Relaxed structures: P63/mmc Nd(0001) on P63/mmc RhTe(10-10)

13 cells of Nd(0001) on 7 of RhTe(10-10), with [5-4-10] along [2-423]; the film is strained by +3.8% and +0.3% in the plane and −2.5% along its normal. The learned potential PET-MAD placed the film on the substrate, for up to three pairs of terminations. DFT then relaxed up to 6 Å on each side of the interface, with the rest of the substrate held and the rest of the film rigid, and the same atoms of each slab alone.

The interface (Nd52Rh56Te56), relaxed in r2SCAN+rVV10:
164
Lattice="-8.0115 5.6933 0 -12.0173 -11.3866 0 0 0 36" pbc="T T F"
Te -12.02 -9.966 6.504
Te -16.026 -4.273 6.504
Te -12.02 -4.273 6.504
Te -8.014 -4.273 6.504
Te -12.02 1.421 6.504
Te -8.014 1.421 6.504
Te -4.009 1.421 6.504
Rh -14.019 -8.593 7.741
Rh -10.013 -8.593 7.741
Rh -18.03 -5.647 7.744
Rh -14.025 -5.647 7.744
Rh -10.019 -5.647 7.744
Rh -6.013 -5.647 7.744
Rh -14.019 -2.9 7.741
Rh -10.013 -2.9 7.741
Rh -6.007 -2.9 7.741
Rh -10.019 0.047 7.744
Rh -6.013 0.047 7.744
Rh -2.007 0.047 7.744
Rh -10.013 2.793 7.741
Rh -6.007 2.793 7.741
Te -16.026 -7.119 8.7
Te -12.02 -7.119 8.7
Te -8.015 -7.119 8.7
Te -12.02 -1.425 8.7
Te -8.015 -1.425 8.7
Te -4.009 -1.425 8.7
Te -8.015 4.268 8.7
Te -18.026 -4.27 9.966
Te -14.021 -4.27 9.966
Te -10.015 -4.27 9.966
Te -6.009 -4.27 9.966
Te -10.015 1.423 9.966
Te -6.009 1.423 9.966
Te -2.003 1.423 9.966
Rh -16.023 -8.538 11.051
Rh -12.017 -8.538 11.051
Rh -16.024 -5.696 11.05
Rh -12.018 -5.696 11.05
Rh -8.012 -5.696 11.05
Rh -16.023 -2.845 11.051
Rh -12.017 -2.845 11.051
Rh -8.011 -2.845 11.051
Rh -4.005 -2.845 11.051
Rh -12.018 -0.003 11.05
Rh -8.012 -0.003 11.05
Rh -4.006 -0.003 11.05
Rh -8.011 2.849 11.051
Rh -8.012 5.69 11.05
Te -14.02 -7.117 12.228
Te -10.014 -7.117 12.228
Te -14.02 -1.423 12.228
Te -10.014 -1.423 12.228
Te -6.009 -1.423 12.228
Te -2.003 -1.423 12.228
Te -6.009 4.27 12.228
Te -12.017 -9.963 13.384
Te -16.023 -4.27 13.384
Te -12.017 -4.27 13.384
Te -8.011 -4.27 13.384
Te -12.017 1.423 13.384
Te -8.011 1.423 13.384
Te -4.006 1.423 13.384
Rh -14.044 -8.538 14.532
Rh -10.008 -8.544 14.53
Rh -18.029 -5.704 14.541
Rh -14.018 -5.703 14.528
Rh -10.019 -5.702 14.527
Rh -14.014 -2.843 14.52
Rh -10.006 -2.835 14.528
Rh -6.017 -2.833 14.515
Rh -14.016 -0.005 14.519
Rh -10.006 0.001 14.535
Rh -6.002 0 14.526
Rh -1.982 -0.007 14.523
Rh -10.014 2.859 14.525
Rh -6.033 2.854 14.553
Te -16.028 -7.126 15.7
Te -12.016 -7.131 15.686
Te -8.016 -7.129 15.685
Te -12.015 -1.416 15.677
Te -7.996 -1.403 15.7
Te -4.002 -1.406 15.654
Te -8.031 4.272 15.729
Te -14.025 -4.276 16.84
Te -10.005 -4.265 16.831
Te -6.015 -4.248 16.819
Te -9.999 1.458 16.848
Te -18.046 -4.294 16.873
Te -6.025 1.443 16.859
Te -2 1.417 16.858
Rh -4.019 -2.897 17.989
Rh -4 0.078 17.976
Rh -12.009 -5.654 18.071
Rh -16.032 -5.648 18.146
Rh -8.014 -5.616 18.104
Rh -16.038 -2.896 18.098
Rh -12.023 -2.893 18.098
Rh -7.974 -2.851 18.094
Rh -12.02 0.056 18.107
Rh -7.962 0.062 18.119
Rh -12.007 -8.626 18.167
Rh -0.066 0.005 18.2
Rh -8.08 2.819 18.203
Rh -4.007 2.808 18.19
Te -14.001 -7.11 19.044
Te -10.007 -7.132 19.041
Te -14.028 -1.415 19.017
Te -10.009 -1.406 19.001
Te -5.904 -1.399 19.125
Te -6.032 4.261 19.058
Te -2.176 -1.395 19.242
Nd -10.025 -4.256 20.138
Nd -5.982 -4.232 20.134
Nd -13.944 -9.949 20.232
Nd -14.037 -4.258 20.193
Nd -10.095 1.44 20.162
Nd -5.943 1.401 20.222
Nd -18.03 -4.289 20.261
Nd -8.035 -1.409 21.318
Nd -16.017 -7.141 21.364
Nd -11.994 -7.047 21.379
Nd -7.989 -6.99 21.365
Nd -12.016 -1.373 21.362
Nd -7.999 4.11 21.39
Nd -3.06 -0.548 23.512
Nd -15.622 -5.009 23.846
Nd -11.897 -4.626 23.798
Nd -8.188 -4.337 23.767
Nd -4.534 -4.123 23.791
Nd -8.908 1.85 23.849
Nd -13.657 -8.417 23.949
Nd -19.353 -5.393 23.886
Nd -5.339 2.563 23.94
Nd -9.83 -7.868 24.099
Nd -14.043 -1.812 24.202
Nd -10.221 -1.425 24.229
Nd -6.573 -0.976 24.236
Nd -15.485 -7.419 26.905
Nd -11.787 -6.981 26.905
Nd -8.09 -6.543 26.905
Nd -17.642 -4.353 26.905
Nd -13.944 -3.915 26.905
Nd -10.246 -3.477 26.905
Nd -6.549 -3.039 26.905
Nd -2.851 -2.601 26.905
Nd -12.403 -0.412 26.905
Nd -8.706 0.026 26.905
Nd -5.008 0.464 26.905
Nd -1.311 0.902 26.905
Nd -7.165 3.53 26.905
Nd -11.553 -9.152 29.658
Nd -17.408 -6.524 29.658
Nd -13.71 -6.086 29.658
Nd -10.013 -5.648 29.658
Nd -6.315 -5.21 29.658
Nd -15.867 -3.02 29.658
Nd -12.17 -2.582 29.658
Nd -8.472 -2.144 29.658
Nd -4.774 -1.706 29.658
Nd -10.629 0.921 29.658
Nd -6.931 1.359 29.658
Nd -3.234 1.797 29.658
Nd -9.088 4.425 29.658

The strained slab of P63/mmc Nd(0001) alone (Nd52), relaxed in r2SCAN+rVV10:
52
Lattice="-8.0115 5.6933 0 -12.0173 -11.3866 0 0 0 22.4" pbc="T T F"
Nd -12.748 -10.851 7.087
Nd -14.88 -7.803 7.09
Nd -11.236 -7.398 7.072
Nd -7.503 -6.923 7.082
Nd -17.046 -4.757 7.066
Nd -13.384 -4.297 7.069
Nd -9.653 -3.858 7.064
Nd -5.968 -3.429 7.065
Nd -11.825 -0.804 7.077
Nd -8.121 -0.367 7.065
Nd -4.432 0.061 7.082
Nd -10.28 2.693 7.062
Nd -6.603 3.136 7.067
Nd -9.229 -8.252 9.82
Nd -18.78 -6.057 9.829
Nd -15.07 -5.619 9.844
Nd -11.383 -5.182 9.816
Nd -7.685 -4.746 9.843
Nd -13.549 -2.122 9.836
Nd -9.85 -1.681 9.832
Nd -6.151 -1.244 9.839
Nd -2.449 -0.812 9.822
Nd -11.997 1.39 9.842
Nd -8.301 1.821 9.842
Nd -4.605 2.259 9.824
Nd -12.924 -8.693 9.864
Nd -10.698 -9.688 12.793
Nd -16.552 -7.061 12.793
Nd -12.855 -6.623 12.793
Nd -9.157 -6.185 12.793
Nd -15.012 -3.557 12.793
Nd -11.314 -3.119 12.793
Nd -7.616 -2.681 12.793
Nd -3.919 -2.243 12.793
Nd -13.471 -0.054 12.793
Nd -9.773 0.384 12.793
Nd -6.076 0.822 12.793
Nd -2.378 1.26 12.793
Nd -8.233 3.888 12.793
Nd -12.621 -8.793 15.546
Nd -8.923 -8.356 15.546
Nd -18.475 -6.166 15.546
Nd -14.778 -5.728 15.546
Nd -11.08 -5.29 15.546
Nd -7.382 -4.852 15.546
Nd -13.237 -2.224 15.546
Nd -9.539 -1.786 15.546
Nd -5.842 -1.348 15.546
Nd -2.144 -0.911 15.546
Nd -11.696 1.279 15.546
Nd -7.999 1.717 15.546
Nd -4.301 2.155 15.546
